Relaxed structures from a DFT study of N2H4 adsorbed on Mo(321)

They can include metastable forms and reference structures, such as a clean host or a free molecule. Learned potentials proposed many of the starting structures, and made any amorphous part.

A slab (H4Mo66N2), relaxed in rev-vdW-DF2 with the first 30 atoms held:
72
Lattice="9.9571 0 0 -1.9914 11.1768 0 0 0 25" pbc="T T F"
Mo 0 0 6
Mo 7.966 1.863 6
Mo 5.974 3.726 6
Mo 3.983 5.588 6
Mo 1.991 7.451 6
Mo 0 9.314 6
Mo 2.987 0.532 6.841
Mo 0.996 2.395 6.841
Mo 8.961 4.258 6.841
Mo 6.97 6.121 6.841
Mo 4.978 7.983 6.841
Mo 2.987 9.846 6.841
Mo 5.974 1.065 7.683
Mo 3.983 2.927 7.683
Mo 1.991 4.79 7.683
Mo 0 6.653 7.683
Mo 7.966 8.516 7.683
Mo 5.974 10.379 7.683
Mo 8.961 1.597 8.525
Mo 6.97 3.46 8.525
Mo 4.978 5.322 8.525
Mo 2.987 7.185 8.525
Mo 0.996 9.048 8.525
Mo -0.996 10.911 8.525
Mo 3.983 0.266 9.366
Mo 1.991 2.129 9.366
Mo 0 3.992 9.366
Mo 7.966 5.854 9.366
Mo 5.974 7.717 9.366
Mo 3.983 9.58 9.366
Mo 6.992 0.795 10.218
Mo 5.002 2.656 10.217
Mo 3.008 4.516 10.217
Mo 1.01 6.376 10.216
Mo -0.977 8.242 10.213
Mo 6.991 10.113 10.213
Mo 0.039 1.307 11.07
Mo 8.009 3.173 11.074
Mo 6.015 5.032 11.066
Mo 4.014 6.89 11.063
Mo 2.029 8.75 11.07
Mo 0.038 10.618 11.067
Mo 6.978 7.442 11.841
Mo 3.025 1.838 11.904
Mo 1.028 3.709 11.908
Mo -0.966 5.574 11.911
Mo 5.017 9.297 11.899
Mo 3.025 11.157 11.906
Mo 7.99 0.52 12.772
Mo 6.006 2.381 12.771
Mo 4.016 4.24 12.773
Mo 2.012 6.095 12.792
Mo 0.004 7.963 12.767
Mo 7.987 9.827 12.77
Mo 0.968 1.081 13.482
Mo 8.945 2.961 13.495
Mo 6.972 4.844 13.489
Mo 4.963 6.674 13.469
Mo 2.955 8.537 13.482
Mo 0.967 10.391 13.489
Mo 3.959 1.56 14.22
Mo 1.974 3.433 14.237
Mo 7.95 7.172 14.249
Mo 5.955 9.023 14.217
Mo 3.966 10.878 14.223
Mo 0.072 5.273 14.296
H 0.849 7.315 15.696
N 0.204 6.634 16.149
N -1.073 7.334 16.327
H -0.93 8.282 16.703
H 8.315 6.791 16.987
H 0.603 6.343 17.053

A slab (H4Mo66N2), relaxed in rev-vdW-DF2 with the first 30 atoms held:
72
Lattice="9.9571 0 0 -1.9914 11.1768 0 0 0 25" pbc="T T F"
Mo 0 0 6
Mo 7.966 1.863 6
Mo 5.974 3.726 6
Mo 3.983 5.588 6
Mo 1.991 7.451 6
Mo 0 9.314 6
Mo 2.987 0.532 6.841
Mo 0.996 2.395 6.841
Mo 8.961 4.258 6.841
Mo 6.97 6.121 6.841
Mo 4.978 7.983 6.841
Mo 2.987 9.846 6.841
Mo 5.974 1.065 7.683
Mo 3.983 2.927 7.683
Mo 1.991 4.79 7.683
Mo 0 6.653 7.683
Mo 7.966 8.516 7.683
Mo 5.974 10.379 7.683
Mo 8.961 1.597 8.525
Mo 6.97 3.46 8.525
Mo 4.978 5.322 8.525
Mo 2.987 7.185 8.525
Mo 0.996 9.048 8.525
Mo -0.996 10.911 8.525
Mo 3.983 0.266 9.366
Mo 1.991 2.129 9.366
Mo 0 3.992 9.366
Mo 7.966 5.854 9.366
Mo 5.974 7.717 9.366
Mo 3.983 9.58 9.366
Mo 6.988 0.79 10.214
Mo 5 2.659 10.214
Mo 3.009 4.519 10.218
Mo 1.019 6.381 10.216
Mo -0.975 8.242 10.216
Mo 6.984 10.1 10.214
Mo 0.038 1.299 11.069
Mo 8.002 3.168 11.063
Mo 6.013 5.031 11.069
Mo 4.025 6.898 11.074
Mo 2.03 8.758 11.066
Mo 0.03 10.617 11.065
Mo 3.025 1.844 11.901
Mo 1.034 3.705 11.904
Mo -0.957 5.566 11.904
Mo 7.002 7.434 11.904
Mo 5.003 9.3 11.911
Mo 2.997 11.166 11.853
Mo 7.974 0.512 12.75
Mo 5.999 2.374 12.772
Mo 4.008 4.243 12.773
Mo 2.022 6.105 12.77
Mo 0.03 7.965 12.774
Mo 7.98 9.819 12.791
Mo 0.954 1.088 13.489
Mo 8.933 2.938 13.478
Mo 6.943 4.806 13.481
Mo 4.964 6.683 13.493
Mo 2.98 8.568 13.49
Mo 0.98 10.399 13.471
Mo 3.966 1.564 14.224
Mo 1.97 3.425 14.22
Mo -0.025 5.287 14.22
Mo 7.944 7.156 14.238
Mo 6.039 8.983 14.293
Mo 3.939 10.902 14.261
H 7.85 0.778 15.727
N 7.193 0.098 16.158
N 5.939 10.019 16.323
H 6.86 10.182 16.756
H 5.386 9.411 16.939
H 6.864 0.47 17.06

A slab (H4Mo66N2), relaxed in rev-vdW-DF2 with the first 30 atoms held:
72
Lattice="9.9571 0 0 -1.9914 11.1768 0 0 0 25" pbc="T T F"
Mo 0 0 6
Mo 7.966 1.863 6
Mo 5.974 3.726 6
Mo 3.983 5.588 6
Mo 1.991 7.451 6
Mo 0 9.314 6
Mo 2.987 0.532 6.841
Mo 0.996 2.395 6.841
Mo 8.961 4.258 6.841
Mo 6.97 6.121 6.841
Mo 4.978 7.983 6.841
Mo 2.987 9.846 6.841
Mo 5.974 1.065 7.683
Mo 3.983 2.927 7.683
Mo 1.991 4.79 7.683
Mo 0 6.653 7.683
Mo 7.966 8.516 7.683
Mo 5.974 10.379 7.683
Mo 8.961 1.597 8.525
Mo 6.97 3.46 8.525
Mo 4.978 5.322 8.525
Mo 2.987 7.185 8.525
Mo 0.996 9.048 8.525
Mo -0.996 10.911 8.525
Mo 3.983 0.266 9.366
Mo 1.991 2.129 9.366
Mo 0 3.992 9.366
Mo 7.966 5.854 9.366
Mo 5.974 7.717 9.366
Mo 3.983 9.58 9.366
Mo 6.991 0.79 10.217
Mo 4.993 2.65 10.215
Mo 3.005 4.516 10.213
Mo 1.017 6.387 10.212
Mo -0.974 8.246 10.218
Mo 6.993 10.107 10.217
Mo 0.041 1.306 11.067
Mo 7.997 3.164 11.063
Mo 6.011 5.025 11.07
Mo 4.021 6.892 11.067
Mo 2.03 8.758 11.069
Mo 0.043 10.624 11.074
Mo 1.003 3.716 11.841
Mo 3.016 1.848 11.911
Mo -0.957 5.572 11.899
Mo 7.007 7.432 11.906
Mo 5.016 9.29 11.905
Mo 3.019 11.16 11.908
Mo 7.998 0.514 12.773
Mo 5.994 2.369 12.792
Mo 3.987 4.237 12.765
Mo 2.013 6.101 12.77
Mo 0.025 7.97 12.772
Mo 7.997 9.832 12.771
Mo 0.997 1.118 13.49
Mo 8.946 2.948 13.468
Mo 6.938 4.812 13.481
Mo 4.95 6.665 13.488
Mo 2.96 8.533 13.481
Mo 0.979 10.411 13.494
Mo 1.977 3.445 14.249
Mo -0.019 5.297 14.218
Mo 7.949 7.152 14.223
Mo 5.95 9.011 14.22
Mo 3.965 10.884 14.237
Mo 4.051 1.547 14.297
H 4.858 3.572 15.692
N 4.195 2.909 16.146
N 2.933 3.639 16.313
H 3.1 4.598 16.65
H 2.363 3.134 17.001
H 4.583 2.619 17.055
